Relaxed structures: Fm-3m CaF2(110) on P-43m Cu3VS4(110)

2 cells of CaF2(110) on 1 of Cu3VS4(110), with [001] along [001]; the film is strained by −1.6% and −1.6% in the plane and +1.5% along its normal. The learned potential PET-MAD placed the film on the substrate, for up to three pairs of terminations. DFT then relaxed up to 6 Å on each side of the interface, with the rest of the substrate held and the rest of the film rigid, and the same atoms of each slab alone.

The interface (20 Ca, 18 Cu, 40 F, 24 S and 6 V atoms), relaxed in r2SCAN+rVV10:
108
Lattice="5.3421 0 0 0 7.5549 0 0 0 56" pbc="T T F"
S 3.956 0.12 6.909
Cu 2.902 1.986 7.271
Cu 0 0.023 8.72
S 1.426 5.793 8.681
V 2.669 7.538 8.715
S 1.362 1.861 8.803
S 3.94 7.523 10.521
Cu 2.695 1.869 10.647
Cu 2.628 5.657 10.609
S 3.943 3.78 10.725
S 1.397 1.975 12.524
Cu 0 3.777 12.524
V 2.671 3.777 12.524
S 1.397 5.58 12.524
S 3.945 3.777 14.326
Cu 2.671 1.889 14.413
Cu 2.671 5.666 14.413
S 3.945 0 14.499
Cu 0 0 16.302
V 2.671 0 16.302
S 1.397 1.802 16.302
S 1.397 5.753 16.302
S 3.945 0 18.104
Cu 2.671 1.889 18.19
Cu 2.671 5.666 18.19
S 3.945 3.777 18.277
S 1.397 1.975 20.079
Cu 0 3.777 20.079
V 2.671 3.777 20.079
S 1.397 5.58 20.079
S 3.945 3.777 21.881
Cu 2.671 1.889 21.968
Cu 2.671 5.666 21.968
S 3.945 0 22.054
S 1.381 1.8 23.834
V 2.665 0.005 23.855
S 1.397 5.756 23.872
Cu 5.334 7.549 23.859
S 3.934 0.027 25.658
Cu 2.638 1.913 25.719
S 3.918 3.806 25.811
Cu 2.654 5.702 25.786
S 1.39 1.995 27.603
V 2.659 3.747 27.623
Cu 5.339 3.784 27.585
S 1.398 5.602 27.716
S 3.926 3.644 29.388
Cu 2.519 5.322 29.603
F 1.904 5.835 31.386
F 4.519 1.908 31.747
F 1.762 1.969 31.665
Ca 0.415 3.788 31.695
F 4.619 5.793 31.73
Ca 0.475 0.131 31.754
Ca 3.121 1.973 33.521
F 1.781 3.939 33.52
Ca 3.187 5.755 33.543
F 1.801 0.029 33.572
F 4.489 0.09 33.636
F 4.473 3.85 33.592
Ca 0.472 0.085 35.535
F 1.813 1.984 35.482
F 4.462 1.979 35.523
Ca 0.472 3.866 35.52
F 1.832 5.747 35.519
F 4.477 5.745 35.515
F 1.789 0.086 37.454
F 4.487 0.086 37.454
Ca 3.139 1.975 37.454
F 1.789 3.863 37.454
F 4.487 3.864 37.454
Ca 3.139 5.753 37.454
Ca 0.468 0.087 39.402
F 1.816 1.975 39.401
F 4.46 1.974 39.402
Ca 0.468 3.864 39.402
F 1.816 5.753 39.401
F 4.46 5.752 39.402
F 1.789 0.086 41.349
F 4.487 0.086 41.349
Ca 3.139 1.975 41.349
F 1.789 3.863 41.349
F 4.487 3.864 41.349
Ca 3.139 5.753 41.349
Ca 0.468 0.087 43.297
F 1.816 1.975 43.296
F 4.46 1.974 43.297
Ca 0.468 3.864 43.297
F 1.816 5.753 43.296
F 4.46 5.752 43.297
Ca 3.139 1.974 45.223
Ca 3.139 5.752 45.223
F 1.789 0.085 45.254
F 4.491 0.085 45.254
F 1.789 3.862 45.254
F 4.491 3.862 45.254
F 1.808 1.972 47.17
F 4.466 1.972 47.168
F 1.808 5.749 47.17
F 4.466 5.75 47.168
Ca 0.467 0.083 47.267
Ca 0.467 3.861 47.267
Ca 3.138 1.971 48.976
Ca 3.138 5.748 48.976
F 1.851 0.082 49.161
F 4.427 0.083 49.157
F 1.851 3.859 49.161
F 4.427 3.861 49.157

The strained slab of Fm-3m CaF2(110) alone (20 Ca and 40 F atoms), relaxed in r2SCAN+rVV10:
60
Lattice="5.3421 0 0 0 7.5549 0 0 0 30.72" pbc="T T F"
F 1.525 1.62 6.599
F 4.284 1.62 6.599
F 1.525 5.397 6.599
F 4.284 5.397 6.599
Ca 0.233 3.508 6.764
Ca 0.233 7.286 6.764
Ca 2.904 1.62 8.482
Ca 2.904 5.398 8.482
F 1.562 3.509 8.576
F 4.246 3.509 8.576
F 1.562 7.286 8.576
F 4.246 7.286 8.576
F 1.582 1.621 10.489
F 4.226 1.621 10.489
Ca 0.233 3.51 10.519
F 1.582 5.398 10.489
F 4.226 5.399 10.489
Ca 0.233 7.287 10.519
Ca 2.904 1.622 12.438
F 1.554 3.51 12.438
F 4.252 3.511 12.438
Ca 2.904 5.4 12.438
F 1.554 7.287 12.438
F 4.252 7.288 12.438
F 1.581 1.622 14.386
F 4.226 1.621 14.386
Ca 0.233 3.511 14.386
F 1.581 5.399 14.386
F 4.226 5.399 14.386
Ca 0.233 7.288 14.386
Ca 2.904 1.622 16.334
F 1.554 3.51 16.333
F 4.252 3.511 16.333
Ca 2.904 5.4 16.334
F 1.554 7.287 16.333
F 4.252 7.288 16.333
F 1.581 1.622 18.281
F 4.226 1.621 18.281
Ca 0.233 3.511 18.281
F 1.581 5.399 18.281
F 4.226 5.399 18.281
Ca 0.233 7.288 18.281
Ca 2.904 1.621 20.207
F 1.554 3.509 20.238
F 4.257 3.509 20.238
Ca 2.904 5.399 20.207
F 1.554 7.286 20.238
F 4.257 7.286 20.238
F 1.574 1.619 22.154
F 4.231 1.619 22.153
F 1.574 5.396 22.154
F 4.231 5.397 22.153
Ca 0.232 3.508 22.251
Ca 0.232 7.285 22.251
Ca 2.903 1.618 23.96
Ca 2.903 5.395 23.96
F 1.616 3.506 24.146
F 4.192 3.507 24.142
F 1.616 7.284 24.146
F 4.192 7.285 24.142
